Relaxed structures: Fm-3m Cu(111) on Pm-3m ScPt3(111)

16 cells of Cu(111) on 3 of ScPt3(111), with [1-10] along [1-21]; the film is strained by −3.6% and −3.6% in the plane and +2.1% along its normal. The learned potential PET-MAD placed the film on the substrate, for up to three pairs of terminations. DFT then relaxed up to 6 Å on each side of the interface, with the rest of the substrate held and the rest of the film rigid, and the same atoms of each slab alone.

The interface (Cu96Pt54Sc18), relaxed in r2SCAN+rVV10:
168
Lattice="0 9.7329 0 -8.4289 -4.8664 0 0 0 38.4" pbc="T T F"
Sc -5.623 -3.241 7.1
Pt -7.052 -0.822 7.129
Pt -4.189 -0.824 7.129
Pt -1.433 -0.822 7.129
Sc -2.813 1.626 7.1
Pt -5.622 1.657 7.13
Pt -0.002 1.657 7.13
Pt -6.999 4.043 7.129
Pt -4.242 4.044 7.129
Pt -1.38 4.043 7.129
Pt -2.812 6.524 7.13
Sc -0.004 6.492 7.1
Pt -7.022 -4.05 9.41
Pt -5.62 -1.621 9.409
Sc -2.811 -1.62 9.371
Pt -7.027 0.815 9.409
Pt -4.213 0.816 9.41
Pt -1.408 0.815 9.409
Sc -5.62 3.246 9.371
Pt -2.81 3.245 9.409
Sc -0.001 3.246 9.371
Pt -4.217 5.682 9.409
Pt -1.403 5.683 9.41
Pt -0.001 8.111 9.409
Pt -7.024 -2.433 11.681
Pt -4.215 -2.433 11.681
Sc -5.619 0 11.681
Pt -2.81 0 11.681
Sc 0 0 11.681
Pt -7.024 2.433 11.681
Pt -4.215 2.433 11.681
Pt -1.405 2.433 11.681
Pt -5.619 4.866 11.681
Sc -2.81 4.866 11.681
Pt 0 4.866 11.681
Pt -1.405 7.3 11.681
Sc -5.619 -3.244 13.975
Pt -7.024 -0.811 13.975
Pt -4.215 -0.811 13.975
Pt -1.405 -0.811 13.975
Pt -5.619 1.622 13.975
Sc -2.81 1.622 13.975
Pt 0 1.622 13.975
Pt -7.024 4.055 13.975
Pt -4.215 4.055 13.975
Pt -1.405 4.055 13.975
Pt -2.81 6.489 13.975
Sc 0 6.489 13.975
Pt -7.017 -4.041 16.243
Pt -1.42 0.813 16.243
Pt -8.424 3.233 16.243
Pt -2.819 3.232 16.243
Pt -4.223 5.69 16.243
Pt -1.393 5.678 16.244
Pt -5.62 -1.619 16.274
Pt -7.027 0.812 16.272
Pt -4.218 0.811 16.274
Sc -5.619 3.244 16.303
Sc 0.001 3.245 16.302
Sc -2.808 8.11 16.305
Sc -0.004 0.002 18.416
Sc -2.814 4.868 18.42
Sc -5.625 0.004 18.49
Pt -7.017 -2.456 18.595
Pt -2.798 0.014 18.594
Pt -7.044 2.446 18.592
Pt -4.19 2.438 18.598
Pt -1.41 2.432 18.556
Pt -5.623 4.873 18.556
Pt -0.021 4.877 18.594
Pt -4.221 7.282 18.597
Pt -1.394 7.295 18.563
Cu -7.726 -3.647 20.846
Cu -5.616 -2.421 20.843
Cu -7.704 -1.211 20.796
Cu -3.528 -1.21 20.796
Cu -1.41 -0.018 20.845
Cu -7.71 1.2 20.838
Cu -3.528 1.206 20.845
Cu -5.617 2.403 20.795
Cu -7.715 3.64 20.849
Cu -3.521 3.637 20.847
Cu -1.388 4.854 20.849
Cu -3.508 6.095 20.846
Cu -1.394 2.434 21.017
Cu -5.614 4.848 21.017
Cu -1.411 7.294 21.023
Cu -5.616 -0.008 21.126
Cu -2.804 4.864 22.939
Cu -7.018 -2.428 22.952
Cu -7.043 -0.006 23.047
Cu -2.815 -0.009 22.953
Cu -4.901 1.233 23.05
Cu -0.691 1.2 23.005
Cu -7.012 2.422 22.953
Cu -2.811 2.429 23.005
Cu -4.91 3.637 23.016
Cu -0.693 3.648 23.019
Cu -7.033 4.863 23.007
Cu -4.91 6.082 23.004
Cu -0.693 6.073 23.007
Cu -2.812 7.298 23.02
Cu -0.69 8.523 23.009
Cu -4.901 -1.242 23.051
Cu -6.332 -1.248 25.12
Cu -4.22 -0.027 25.12
Cu -6.332 1.19 25.118
Cu -2.118 1.185 25.096
Cu -4.218 2.41 25.13
Cu -0.006 2.4 25.109
Cu -6.333 3.619 25.105
Cu -2.119 3.624 25.105
Cu -4.219 4.839 25.101
Cu -0.014 4.839 25.13
Cu -6.333 6.056 25.102
Cu -2.117 6.051 25.104
Cu -4.223 7.265 25.13
Cu -0.005 7.272 25.103
Cu -2.114 8.492 25.108
Cu -0.009 9.704 25.123
Cu -7.749 -3.703 27.214
Cu -5.642 -2.487 27.214
Cu -7.749 -1.27 27.214
Cu -3.535 -1.27 27.214
Cu -5.642 -0.053 27.214
Cu -1.428 -0.053 27.214
Cu -7.749 1.163 27.214
Cu -3.535 1.163 27.214
Cu -5.642 2.38 27.214
Cu -1.428 2.38 27.214
Cu -7.749 3.596 27.214
Cu -3.535 3.596 27.214
Cu -5.642 4.813 27.214
Cu -1.428 4.813 27.214
Cu -3.535 6.03 27.214
Cu -1.428 7.246 27.214
Cu -7.052 -2.493 29.29
Cu -4.945 -1.276 29.29
Cu -7.052 -0.059 29.29
Cu -2.837 -0.059 29.29
Cu -4.945 1.157 29.29
Cu -0.73 1.157 29.29
Cu -7.052 2.374 29.29
Cu -2.837 2.374 29.29
Cu -4.945 3.59 29.29
Cu -0.73 3.59 29.29
Cu -7.052 4.807 29.29
Cu -2.837 4.807 29.29
Cu -4.945 6.024 29.29
Cu -0.73 6.024 29.29
Cu -2.837 7.24 29.29
Cu -0.73 8.457 29.29
Cu -6.349 -1.275 31.371
Cu -4.242 -0.058 31.371
Cu -6.349 1.159 31.371
Cu -2.134 1.159 31.371
Cu -4.242 2.375 31.371
Cu -0.027 2.375 31.371
Cu -6.349 3.592 31.371
Cu -2.134 3.592 31.371
Cu -4.242 4.808 31.371
Cu -0.027 4.808 31.371
Cu -6.349 6.025 31.371
Cu -2.134 6.025 31.371
Cu -4.242 7.242 31.371
Cu -0.027 7.242 31.371
Cu -2.134 8.458 31.371
Cu -0.027 9.675 31.371

The strained slab of Fm-3m Cu(111) alone (Cu96), relaxed in r2SCAN+rVV10:
96
Lattice="0 9.7329 0 -8.4289 -4.8664 0 0 0 24" pbc="T T F"
Cu -7.705 -3.631 6.758
Cu -5.597 -2.415 6.758
Cu -7.705 -1.198 6.758
Cu -3.49 -1.198 6.758
Cu -5.597 0.018 6.758
Cu -1.383 0.018 6.758
Cu -7.705 1.235 6.758
Cu -3.49 1.235 6.758
Cu -5.597 2.452 6.758
Cu -1.383 2.452 6.758
Cu -7.705 3.668 6.758
Cu -3.49 3.668 6.758
Cu -5.597 4.885 6.758
Cu -1.383 4.885 6.758
Cu -3.49 6.101 6.758
Cu -1.383 7.318 6.758
Cu -7.001 -2.411 8.847
Cu -4.893 -1.194 8.847
Cu -7.001 0.022 8.847
Cu -2.786 0.022 8.847
Cu -4.893 1.239 8.847
Cu -0.679 1.239 8.847
Cu -7.001 2.456 8.847
Cu -2.786 2.455 8.847
Cu -4.893 3.672 8.847
Cu -0.679 3.672 8.847
Cu -7.001 4.889 8.847
Cu -2.786 4.889 8.847
Cu -4.893 6.105 8.847
Cu -0.679 6.105 8.847
Cu -2.786 7.322 8.847
Cu -0.679 8.539 8.847
Cu -8.421 -2.435 10.944
Cu -6.313 -1.219 10.944
Cu -8.421 -0.002 10.944
Cu -4.206 -0.002 10.944
Cu -6.313 1.215 10.944
Cu -2.099 1.215 10.944
Cu -8.421 2.431 10.944
Cu -4.206 2.431 10.944
Cu -6.313 3.648 10.944
Cu -2.099 3.648 10.944
Cu -8.421 4.864 10.944
Cu -4.206 4.864 10.944
Cu -6.313 6.081 10.944
Cu -2.099 6.081 10.944
Cu -4.206 7.298 10.944
Cu -2.099 8.514 10.944
Cu -7.727 -3.666 13.035
Cu -5.62 -2.45 13.035
Cu -7.727 -1.233 13.035
Cu -3.512 -1.233 13.035
Cu -5.62 -0.016 13.035
Cu -1.405 -0.017 13.035
Cu -7.727 1.2 13.035
Cu -3.512 1.2 13.035
Cu -5.62 2.417 13.035
Cu -1.405 2.417 13.035
Cu -7.727 3.633 13.035
Cu -3.512 3.633 13.035
Cu -5.62 4.85 13.035
Cu -1.405 4.85 13.035
Cu -3.512 6.067 13.035
Cu -1.405 7.283 13.035
Cu -7.029 -2.456 15.111
Cu -4.922 -1.239 15.111
Cu -7.029 -0.022 15.111
Cu -2.815 -0.022 15.111
Cu -4.922 1.194 15.111
Cu -0.708 1.194 15.111
Cu -7.029 2.411 15.111
Cu -2.815 2.411 15.111
Cu -4.922 3.627 15.111
Cu -0.708 3.627 15.111
Cu -7.029 4.844 15.111
Cu -2.815 4.844 15.111
Cu -4.922 6.061 15.111
Cu -0.708 6.061 15.111
Cu -2.815 7.277 15.111
Cu -0.708 8.494 15.111
Cu -6.326 -1.238 17.193
Cu -4.219 -0.021 17.193
Cu -6.326 1.196 17.193
Cu -2.112 1.196 17.193
Cu -4.219 2.412 17.193
Cu -0.005 2.412 17.193
Cu -6.326 3.629 17.193
Cu -2.112 3.629 17.193
Cu -4.219 4.845 17.193
Cu -0.005 4.845 17.193
Cu -6.326 6.062 17.193
Cu -2.112 6.062 17.193
Cu -4.219 7.279 17.193
Cu -0.005 7.279 17.193
Cu -2.112 8.495 17.193
Cu -0.005 9.712 17.193
